Relaxed crystal structures

NaDyCl4 (P2/c), relaxed in r2SCAN+rVV10:
{"group": "P2/c", "cell": {"a": 6.257, "b": 7.58, "c": 6.718, "beta": 91.18}, "sites": [["Na", "2f", 0.5, 0.6459, 0.25], ["Dy", "2e", 0, 0.1599, 0.25], ["Cl", "4g", 0.2318, 0.1039, 0.9289], ["Cl", "4g", 0.254, 0.382, 0.4126]]}

Na3Dy5Cl18 (P3), relaxed in r2SCAN+rVV10:
{"group": "P3", "cell": {"a": 7.446, "c": 12.021}, "sites": [["Na", "1b", "1/3", "2/3", 0], ["Dy", "1b", "1/3", "2/3", 0.3317], ["Dy", "1b", "1/3", "2/3", 0.6667], ["Dy", "1c", "2/3", "1/3", 0.1667], ["Dy", "1c", "2/3", "1/3", 0.495], ["Dy", "1c", "2/3", "1/3", 0.8361], ["Na", "1a", 0, 0, 0.1043], ["Na", "1a", 0, 0, 0.7351], ["Cl", "3d", 0.3908, 0.29, -0.0005], ["Cl", "3d", 0.6103, 0.6917, 0.1751], ["Cl", "3d", 0.3919, 0.3014, 0.3366], ["Cl", "3d", 0.6069, 0.6991, 0.5003], ["Cl", "3d", 0.3953, 0.3034, 0.6618], ["Cl", "3d", 0.6137, 0.6959, 0.8229]]}

Na3Dy5Cl18 (P3), relaxed in r2SCAN:
{"group": "P3", "cell": {"a": 7.55, "c": 11.99}, "sites": [["Na", "1b", "1/3", "2/3", 0], ["Dy", "1b", "1/3", "2/3", 0.3319], ["Dy", "1b", "1/3", "2/3", 0.6673], ["Dy", "1c", "2/3", "1/3", 0.1672], ["Dy", "1c", "2/3", "1/3", 0.4957], ["Dy", "1c", "2/3", "1/3", 0.8362], ["Na", "1a", 0, 0, 0.1102], ["Na", "1a", 0, 0, 0.7342], ["Cl", "3d", 0.3937, 0.2893, 0.0001], ["Cl", "3d", 0.6085, 0.6917, 0.1762], ["Cl", "3d", 0.3954, 0.3018, 0.337], ["Cl", "3d", 0.6031, 0.6981, 0.5006], ["Cl", "3d", 0.3973, 0.3026, 0.6621], ["Cl", "3d", 0.6119, 0.6954, 0.8221]]}

Na3DyCl6 (P-31c), relaxed in r2SCAN+rVV10:
{"group": "P-31c", "cell": {"a": 6.863, "c": 12.661}, "sites": [["Dy", "2c", "1/3", "2/3", 0.25], ["Na", "2a", 0, 0, 0.25], ["Na", "4f", "1/3", "2/3", 0.5361], ["Cl", "12i", 0.3147, 0.3517, 0.3748]]}

Na3DyCl6 (C2), relaxed in r2SCAN+rVV10:
{"group": "C2", "cell": {"a": 6.985, "b": 11.555, "c": 6.814, "beta": 110.62}, "sites": [["Dy", "2a", 0, 0, 0], ["Na", "2a", 0, 0.3443, 0], ["Na", "2b", 0, 0.1757, 0.5], ["Na", "2b", 0, 0.8197, 0.5], ["Cl", "4c", 0.2222, -0.0023, 0.7582], ["Cl", "4c", 0.223, 0.1661, 0.2421], ["Cl", "4c", 0.2417, 0.8427, 0.2424]]}

Na5CaDy3Cl16 (P2), relaxed in r2SCAN+rVV10:
{"group": "P2", "cell": {"a": 7.845, "b": 7.928, "c": 11.085, "beta": 90.38}, "sites": [["Na", "1a", 0, 0, 0], ["Na", "1a", 0, 0.4793, 0], ["Na", "1b", 0, 0.4743, 0.5], ["Na", "2e", 0.2415, 0.2379, 0.7474], ["Ca", "1c", 0.5, 0.01, 0], ["Dy", "1d", 0.5, 0.4721, 0.5], ["Dy", "2e", 0.243, 0.7531, 0.7433], ["Cl", "2e", 0.0109, 0.9788, 0.7469], ["Cl", "2e", 0.0181, 0.5073, 0.7501], ["Cl", "2e", 0.2485, 0.2356, 0.9929], ["Cl", "2e", 0.2543, 0.7489, 0.9829], ["Cl", "2e", 0.2607, 0.253, 0.4999], ["Cl", "2e", 0.261, 0.721, 0.5051], ["Cl", "2e", 0.4862, 0.5071, 0.7378], ["Cl", "2e", 0.4862, 0.9803, 0.7547]]}

Na2DyCl5 (P21/c), relaxed in r2SCAN+rVV10:
{"group": "P2_1/n", "cell": {"a": 8.662, "b": 10.968, "c": 8.899, "beta": 90.75}, "sites": [["Dy", "4e", 0.8324, 0.8703, 0.0575], ["Na", "4e", 0.2582, 0.8752, 0.2505], ["Na", "4e", 0.6751, 0.8806, 0.4596], ["Cl", "4e", 0.1354, 0.8836, 0.9624], ["Cl", "4e", 0.5614, 0.8772, 0.1631], ["Cl", "4e", 0.8651, 0.6341, 0.0388], ["Cl", "4e", 0.951, 0.8762, 0.3256], ["Cl", "4e", 0.7528, 0.8751, 0.7686]]}

Na2DyCl5 (P21/c), relaxed in r2SCAN+rVV10:
{"group": "P2_1/n", "cell": {"a": 8.827, "b": 11.126, "c": 8.715, "beta": 88.17}, "sites": [["Dy", "4e", 0.8542, 0.8603, 0.0438], ["Na", "4e", 0.4698, 0.8852, 0.8306], ["Na", "4e", 0.0505, 0.8821, 0.6259], ["Cl", "4e", 0.1429, 0.8933, 0.9392], ["Cl", "4e", 0.5682, 0.8702, 0.1301], ["Cl", "4e", 0.8546, 0.6303, 0.0479], ["Cl", "4e", 0.9416, 0.8676, 0.3315], ["Cl", "4e", 0.772, 0.8768, 0.7624]]}

Na2DyCl5 (P21/c), relaxed in r2SCAN+rVV10:
{"group": "P2_1/n", "cell": {"a": 8.635, "b": 11.278, "c": 8.789, "beta": 93.2}, "sites": [["Dy", "4e", 0.8544, 0.8616, 0.0626], ["Na", "4e", 0.0561, 0.8689, 0.6465], ["Na", "4e", 0.2982, 0.9083, 0.27], ["Cl", "4e", 0.1477, 0.8958, 0.9674], ["Cl", "4e", 0.5754, 0.8711, 0.1458], ["Cl", "4e", 0.8648, 0.6341, 0.0724], ["Cl", "4e", 0.9799, 0.8912, 0.3382], ["Cl", "4e", 0.7714, 0.8515, 0.7702]]}

Na3Dy5Cl18 (Pm), relaxed in r2SCAN:
{"group": "Pm", "cell": {"a": 12.775, "b": 4.06, "c": 13.174, "beta": 118.57}, "sites": [["Na", "1a", 0, 0, 0], ["Na", "1a", 0.3021, 0, 0.3293], ["Na", "1a", 0.6186, 0, 0.3355], ["Dy", "1a", 0.6352, 0, 0.9814], ["Dy", "1a", 0.9821, 0, 0.6499], ["Dy", "1b", 0.3042, 0.5, 0.9851], ["Dy", "1b", 0.6342, 0.5, 0.6506], ["Dy", "1b", 0.9827, 0.5, 0.3282], ["Cl", "1a", 0.0257, 0, 0.2151], ["Cl", "1a", 0.0676, 0, 0.4899], ["Cl", "1a", 0.1357, 0, 0.8921], ["Cl", "1a", 0.3816, 0, 0.887], ["Cl", "1a", 0.3947, 0, 0.1451], ["Cl", "1a", 0.4796, 0, 0.5951], ["Cl", "1a", 0.7299, 0, 0.5729], ["Cl", "1a", 0.7467, 0, 0.8301], ["Cl", "1a", 0.7933, 0, 0.2514], ["Cl", "1b", 0.1475, 0.5, 0.7107], ["Cl", "1b", 0.1716, 0.5, 0.0996], ["Cl", "1b", 0.2172, 0.5, 0.4108], ["Cl", "1b", 0.5121, 0.5, 0.4052], ["Cl", "1b", 0.5418, 0.5, 0.819], ["Cl", "1b", 0.5644, 0.5, 0.0846], ["Cl", "1b", 0.804, 0.5, 0.054], ["Cl", "1b", 0.8686, 0.5, 0.4824], ["Cl", "1b", 0.9122, 0.5, 0.7571]]}

Na17CaDy7Cl40 (P1), relaxed in r2SCAN+rVV10:
{"group": "P1", "cell": {"a": 17.335, "b": 11.243, "c": 8.83, "alpha": 89.7, "beta": 87.3, "gamma": 90.13}, "sites": [["Ca", "1a", 0.4205, 0.868, 0.074], ["Dy", "1a", 0.9232, 0.8738, 0.0749], ["Dy", "1a", 0.0779, 0.1433, 0.9401], ["Dy", "1a", 0.5802, 0.1341, 0.9295], ["Dy", "1a", 0.3245, 0.3829, 0.4465], ["Dy", "1a", 0.8271, 0.3752, 0.4379], ["Dy", "1a", 0.1693, 0.6445, 0.5837], ["Dy", "1a", 0.6709, 0.6417, 0.577], ["Na", "1a", 0.4779, 0.1324, 0.3568], ["Na", "1a", 0.2268, 0.8684, 0.8801], ["Na", "1a", 0.7265, 0.8677, 0.8654], ["Na", "1a", 0.2737, 0.1435, 0.1508], ["Na", "1a", 0.7779, 0.1498, 0.1371], ["Na", "1a", 0.0227, 0.3683, 0.6448], ["Na", "1a", 0.5224, 0.379, 0.6567], ["Na", "1a", 0.4743, 0.6542, 0.3686], ["Na", "1a", 0.9743, 0.6498, 0.3751], ["Na", "1a", 0.1265, 0.9133, 0.3032], ["Na", "1a", 0.6299, 0.8983, 0.284], ["Na", "1a", 0.3704, 0.1059, 0.7372], ["Na", "1a", 0.8779, 0.0979, 0.7039], ["Na", "1a", 0.1242, 0.4159, 0.2113], ["Na", "1a", 0.6262, 0.418, 0.2071], ["Na", "1a", 0.3739, 0.6125, 0.8128], ["Na", "1a", 0.8732, 0.5984, 0.8078], ["Cl", "1a", 0.0728, 0.9025, 0.9837], ["Cl", "1a", 0.577, 0.9004, 0.9753], ["Cl", "1a", 0.4324, 0.1214, 0.0429], ["Cl", "1a", 0.9269, 0.1145, 0.0266], ["Cl", "1a", 0.1755, 0.4019, 0.5374], ["Cl", "1a", 0.6754, 0.4006, 0.5298], ["Cl", "1a", 0.3212, 0.6194, 0.4874], ["Cl", "1a", 0.8217, 0.6148, 0.4853], ["Cl", "1a", 0.2721, 0.904, 0.1668], ["Cl", "1a", 0.7776, 0.9012, 0.1547], ["Cl", "1a", 0.2231, 0.1217, 0.8592], ["Cl", "1a", 0.7258, 0.1169, 0.8481], ["Cl", "1a", 0.4733, 0.3879, 0.3625], ["Cl", "1a", 0.9726, 0.4009, 0.3562], ["Cl", "1a", 0.0238, 0.6154, 0.6638], ["Cl", "1a", 0.5249, 0.6203, 0.6572], ["Cl", "1a", 0.4322, 0.6356, 0.085], ["Cl", "1a", 0.9302, 0.6466, 0.0823], ["Cl", "1a", 0.0663, 0.3703, 0.9372], ["Cl", "1a", 0.575, 0.3629, 0.9348], ["Cl", "1a", 0.325, 0.1509, 0.4457], ["Cl", "1a", 0.8177, 0.1478, 0.4322], ["Cl", "1a", 0.1753, 0.8708, 0.5881], ["Cl", "1a", 0.6818, 0.8687, 0.5716], ["Cl", "1a", 0.4762, 0.895, 0.3535], ["Cl", "1a", 0.9676, 0.8907, 0.3499], ["Cl", "1a", 0.034, 0.1286, 0.6638], ["Cl", "1a", 0.5271, 0.1341, 0.6564], ["Cl", "1a", 0.2814, 0.3852, 0.1711], ["Cl", "1a", 0.7823, 0.3903, 0.1622], ["Cl", "1a", 0.2153, 0.6256, 0.8564], ["Cl", "1a", 0.7165, 0.6261, 0.8512], ["Cl", "1a", 0.3773, 0.8662, 0.7858], ["Cl", "1a", 0.882, 0.8591, 0.79], ["Cl", "1a", 0.117, 0.1566, 0.2256], ["Cl", "1a", 0.6214, 0.1503, 0.2189], ["Cl", "1a", 0.3674, 0.3679, 0.7295], ["Cl", "1a", 0.8673, 0.3592, 0.7225], ["Cl", "1a", 0.1296, 0.6536, 0.2978], ["Cl", "1a", 0.6315, 0.6504, 0.2908]]}

Na7Dy3Cl16 (P-1), relaxed in r2SCAN:
{"group": "P-1", "cell": {"a": 6.931, "b": 7.905, "c": 14.109, "alpha": 83.63, "beta": 75.7, "gamma": 107.6}, "sites": [["Dy", "1a", 0, 0, 0], ["Dy", "2i", 0.8472, 0.5518, 0.6321], ["Na", "1c", 0, 0.5, 0], ["Na", "2i", 0.3982, 0.3127, 0.1198], ["Na", "2i", 0.1262, 0.9352, 0.3692], ["Na", "2i", 0.2639, 0.8896, 0.7385], ["Cl", "2i", 0.7141, 0.1535, 0.0658], ["Cl", "2i", 0.0633, 0.9796, 0.177], ["Cl", "2i", 0.2915, 0.3304, 0.9454], ["Cl", "2i", 0.5718, 0.7156, 0.6877], ["Cl", "2i", 0.9278, 0.5475, 0.8032], ["Cl", "2i", 0.1428, 0.8804, 0.5681], ["Cl", "2i", 0.5779, 0.2261, 0.6822], ["Cl", "2i", 0.1599, 0.4197, 0.5597]]}

Na7Dy3Cl16 (P-1), relaxed in r2SCAN+rVV10:
{"group": "P-1", "cell": {"a": 6.768, "b": 7.855, "c": 13.972, "alpha": 82.93, "beta": 76.32, "gamma": 107.4}, "sites": [["Dy", "1a", 0, 0, 0], ["Dy", "2i", 0.8477, 0.5507, 0.6318], ["Na", "1c", 0, 0.5, 0], ["Na", "2i", 0.3973, 0.3153, 0.121], ["Na", "2i", 0.1272, 0.9362, 0.3705], ["Na", "2i", 0.2624, 0.8879, 0.7409], ["Cl", "2i", 0.7081, 0.1532, 0.0641], ["Cl", "2i", 0.0661, 0.9788, 0.1785], ["Cl", "2i", 0.2959, 0.3313, 0.9432], ["Cl", "2i", 0.5669, 0.7147, 0.6863], ["Cl", "2i", 0.93, 0.5436, 0.8052], ["Cl", "2i", 0.149, 0.8808, 0.5676], ["Cl", "2i", 0.5716, 0.2252, 0.6819], ["Cl", "2i", 0.166, 0.418, 0.5606]]}
